Relaxed surfaces of CuPrO2 (R-3m)

Miller indices refer to the conventional cell with roughly a = 3.8 Å, c = 17.1 Å. A slab's termination, or an adsorbate's site, needn't be the most stable one. Unless it was free, the lattice is the bulk crystal's, which may come from another functional.

A (01-12) slab (5 Cu, 10 O and 5 Pr atoms), relaxed in r2SCAN:
20
Lattice="3.7961 0 0 0 6.0797 0 0 0 29.1206" pbc="T T F"
O 0 2.001 7.935
Pr 1.898 0.828 8.541
Cu 0 3.682 8.529
O 0 5.396 9.056
O 1.898 0.809 10.866
Cu 1.898 2.485 11.513
Pr 0 5.467 11.458
O 1.898 4.158 12.155
O 0 5.745 13.891
Cu 0 1.339 14.56
Pr 1.898 4.379 14.56
O 0 3.013 15.23
O 1.898 4.601 16.966
Cu 1.898 0.194 17.608
Pr 0 3.291 17.662
O 1.898 1.87 18.255
O 0 3.363 20.065
Pr 1.898 1.851 20.579
Cu 0 5.077 20.592
O 0 0.678 21.186

A (1 1 -2 12) slab (10 Cu, 20 O and 10 Pr atoms), relaxed in r2SCAN:
40
Lattice="6.575 0 0 2.1917 9.4763 0 0 0 26.3886" pbc="T T F"
O 2.831 0.101 8.14
O 4.379 5.043 8.415
Cu 1.78 1.566 8.61
Pr 5.085 7.279 8.58
Pr 2.246 5.226 9.24
O 2.938 7.42 9.168
Cu 3.874 0.784 9.447
O 1.058 3.086 9.376
O 6.608 6.092 9.977
Pr 5.504 3.852 10.149
Cu 2.965 8.64 10.473
O 4.497 1.785 10.806
O 3.276 4.483 11.137
Cu 6.714 7.204 11.405
Pr 2.166 2.369 11.565
O 0.956 0.337 11.817
O 6.598 3.191 12.289
Cu 3.247 5.509 12.624
Pr 5.481 1.07 12.834
O 6.692 8.282 12.851
O 3.171 1.436 13.537
Pr 4.381 8.648 13.554
Cu 6.616 4.209 13.764
O 3.264 6.527 14.1
O 2.332 9.381 14.572
Pr 7.697 7.349 14.824
Cu 3.148 2.513 14.984
O 6.587 5.235 15.252
O 5.365 7.933 15.583
Cu 0.322 1.078 15.915
Pr 4.359 5.866 16.24
O 3.255 3.625 16.412
Cu 5.989 8.934 16.941
O 2.229 6.632 17.012
Pr 1.041 4.491 17.148
O 6.924 2.297 17.221
Pr 4.777 2.439 17.809
Cu 8.083 8.152 17.779
O 5.484 4.675 17.974
O 4.84 0.14 18.249

A (01-18) slab (7 Cu, 14 O and 7 Pr atoms), relaxed in r2SCAN:
28
Lattice="3.7961 0 0 0 10.4409 0 0 0 26.8288" pbc="T T F"
O 0 1.099 7.92
Pr 1.898 2.422 8.36
O 0 3.981 8.515
Cu 1.898 6.532 8.986
O 1.898 8.334 9.459
Pr 0 9.909 9.555
Cu 0 5.121 9.852
O 1.898 0.921 10.178
O 0 6.001 11.438
Cu 1.898 1.99 11.631
Pr 1.898 7.519 11.811
O 0 8.983 11.842
O 1.898 3.131 13.033
Pr 0 4.62 13.414
Cu 0 9.841 13.414
O 1.898 6.109 13.796
O 0 0.257 14.986
Pr 1.898 1.722 15.018
Cu 1.898 7.251 15.197
O 0 3.239 15.39
O 1.898 8.32 16.651
Cu 0 4.119 16.977
Pr 0 9.772 17.274
O 1.898 0.907 17.37
Cu 1.898 2.708 17.842
O 0 5.26 18.314
Pr 1.898 6.819 18.469
O 0 8.142 18.909

A (01-15) slab (14 Cu, 28 O and 14 Pr atoms), relaxed in r2SCAN:
56
Lattice="3.7961 0 0 0 15.7709 0 0 0 32.1097" pbc="T T F"
O 1.898 12.429 8.943
Pr 1.898 2.559 9.045
O 0 3.87 9.047
Cu 0 14.823 8.959
O 0 0.9 9.104
O 1.898 9.487 9.07
Pr 0 10.854 9.198
Cu 1.898 13.716 10.136
Cu 0 5.277 10.178
Pr 1.898 8.275 11.053
O 0 6.747 11.241
O 1.898 2.066 11.278
O 0 9.821 11.307
O 1.898 14.868 11.538
Pr 0 0.598 11.566
Cu 1.898 3.405 12.484
Cu 0 11.104 12.561
O 1.898 7.685 13.479
Pr 0 6.188 13.623
Pr 1.898 13.942 13.75
O 1.898 4.659 13.752
O 0 12.445 13.762
O 0 15.444 13.772
Cu 1.898 8.952 14.758
Cu 0 0.997 14.98
O 0 5.342 15.936
O 1.898 13.23 16.049
Pr 1.898 3.833 16.055
O 1.898 10.208 16.061
Pr 0 11.719 16.055
O 0 2.324 16.174
Cu 0 6.67 17.129
Cu 1.898 14.485 17.351
O 0 7.994 18.338
O 0 10.992 18.347
O 1.898 3.007 18.357
Pr 1.898 9.495 18.36
Pr 0 1.479 18.487
O 1.898 15.752 18.631
Cu 0 12.333 19.549
Cu 1.898 4.261 19.625
Pr 0 7.069 20.543
O 1.898 8.569 20.572
O 1.898 5.6 20.832
O 0 13.616 20.803
O 0 0.919 20.868
Pr 1.898 15.163 21.057
Cu 0 2.39 21.931
Cu 1.898 9.721 21.974
Pr 0 12.583 22.911
O 0 6.766 23.006
O 1.898 13.95 23.039
O 0 3.797 23.063
Pr 1.898 5.108 23.065
Cu 0 8.615 23.15
O 1.898 11.008 23.167

A (11-23) slab (14 Cu, 28 O and 14 Pr atoms), relaxed in r2SCAN:
56
Lattice="6.0797 0 0 2.3702 12.9346 0 0 0 28.1593" pbc="T T F"
O 4.747 8.867 8.016
Pr 4.691 11.204 8.251
O 3.367 0.299 8.377
Cu 6.131 7.89 8.708
Cu 7.429 12.918 8.757
O 3.056 12.593 9.138
O 1.361 6.862 9.423
Pr 2.046 1.786 9.686
Pr 3.183 8.243 9.717
O 3.115 3.765 10.038
O 4.471 10.396 10.355
Cu 4.8 3.448 10.509
Cu 6.171 9.913 10.685
O 6.519 3.164 10.92
O 1.818 9.632 11.062
Pr 1.686 5.245 11.151
Pr 2.888 11.729 11.452
O 1.936 0.747 11.729
O 3.281 7.058 11.699
Cu 3.606 0.47 12.32
Cu 4.941 6.835 12.34
O 5.274 0.18 12.881
O 6.616 6.583 12.913
Pr 0.534 2.194 13.169
Pr 1.95 8.506 13.195
O 2.04 4.049 13.413
O 3.199 10.61 13.571
Cu 3.71 3.777 14.08
Cu 4.895 10.244 14.08
O 6.591 9.878 14.588
O 5.379 3.504 14.746
Pr 6.885 5.359 14.991
Pr 7.84 11.982 14.965
O 0.803 0.97 15.246
O 2.145 7.373 15.278
Cu 2.478 0.718 15.82
Cu 3.813 7.083 15.839
O 5.483 6.806 16.43
O 4.138 0.495 16.461
Pr 6.901 8.759 16.707
Pr 5.733 2.308 17.009
O 7.971 10.855 17.097
O 0.9 4.389 17.239
Cu 3.619 10.575 17.474
Cu 2.619 4.105 17.65
O 5.319 10.092 17.805
O 4.304 3.788 18.122
Pr 6.606 12.244 18.443
Pr 5.373 5.767 18.473
O 6.058 0.691 18.736
O 6.733 7.894 19.021
Cu 2.36 7.569 19.402
Cu 3.658 12.597 19.451
O 4.052 7.254 19.782
Pr 5.098 9.284 19.908
O 5.042 11.62 20.144

A (0 1 -1 11) slab (16 Cu, 32 O and 16 Pr atoms), relaxed in r2SCAN with the first 24 atoms held:
64
Lattice="7.5921 0 0 1.898 13.3215 0 0 0 26.7559" pbc="T T F"
Pr 1.898 9.441 11.504
Pr 5.694 9.441 11.504
O 3.796 10.875 11.978
O 7.592 10.875 11.978
Cu 3.796 1.293 12.204
Cu 7.592 1.293 12.204
O 1.898 5.032 12.43
O 5.694 5.032 12.43
Pr 3.796 6.466 12.904
Pr 7.592 6.466 12.904
O 1.898 7.9 13.378
O 5.694 7.9 13.378
Cu 3.796 11.64 13.604
Cu 7.592 11.64 13.604
O 3.796 2.057 13.829
O 7.592 2.057 13.829
Pr 1.898 3.492 14.303
Pr 5.694 3.492 14.303
O 3.796 4.926 14.777
O 7.592 4.926 14.777
Cu 1.898 8.665 15.003
Cu 5.694 8.665 15.003
O 3.796 12.404 15.229
O 7.592 12.404 15.229
O 7.38 8.511 7.6
O 1.833 0.672 8.31
O 5.64 0.663 8.33
Cu 6.156 9.644 8.38
Cu 8.594 9.699 8.374
Pr 3.735 1.99 8.838
Pr 7.532 2.003 8.843
O 1.843 3.377 9.296
O 5.626 3.402 9.273
Cu 7.375 7.8 9.29
Cu 4.886 7.668 9.46
O 1.868 10.84 9.494
O 5.566 10.914 9.533
Pr 3.721 12.366 9.884
Pr 7.531 12.396 9.935
O 3.735 0.445 10.616
O 7.532 0.447 10.618
Cu 5.65 4.224 10.818
Cu 1.871 4.173 10.851
O 3.813 7.922 10.97
O 7.616 7.887 11.089
Pr 3.82 0.495 15.75
Pr 7.545 0.543 15.824
O 1.862 2.013 16.312
O 5.681 2.024 16.316
Cu 7.849 5.449 16.446
Cu 3.739 5.495 16.543
O 1.989 9.297 16.699
O 5.627 9.348 16.659
Pr 3.795 11.013 16.956
Cu 4.719 3.323 17.189
Pr 7.579 10.916 17.246
Cu 2.355 3.503 17.262
O 1.901 12.211 17.506
O 5.684 12.221 17.495
O 3.853 6.571 18.035
Pr 5.978 7.56 18.013
O 7.836 6.207 18.05
Pr 1.822 7.746 18.329
O 7.543 9.017 18.856
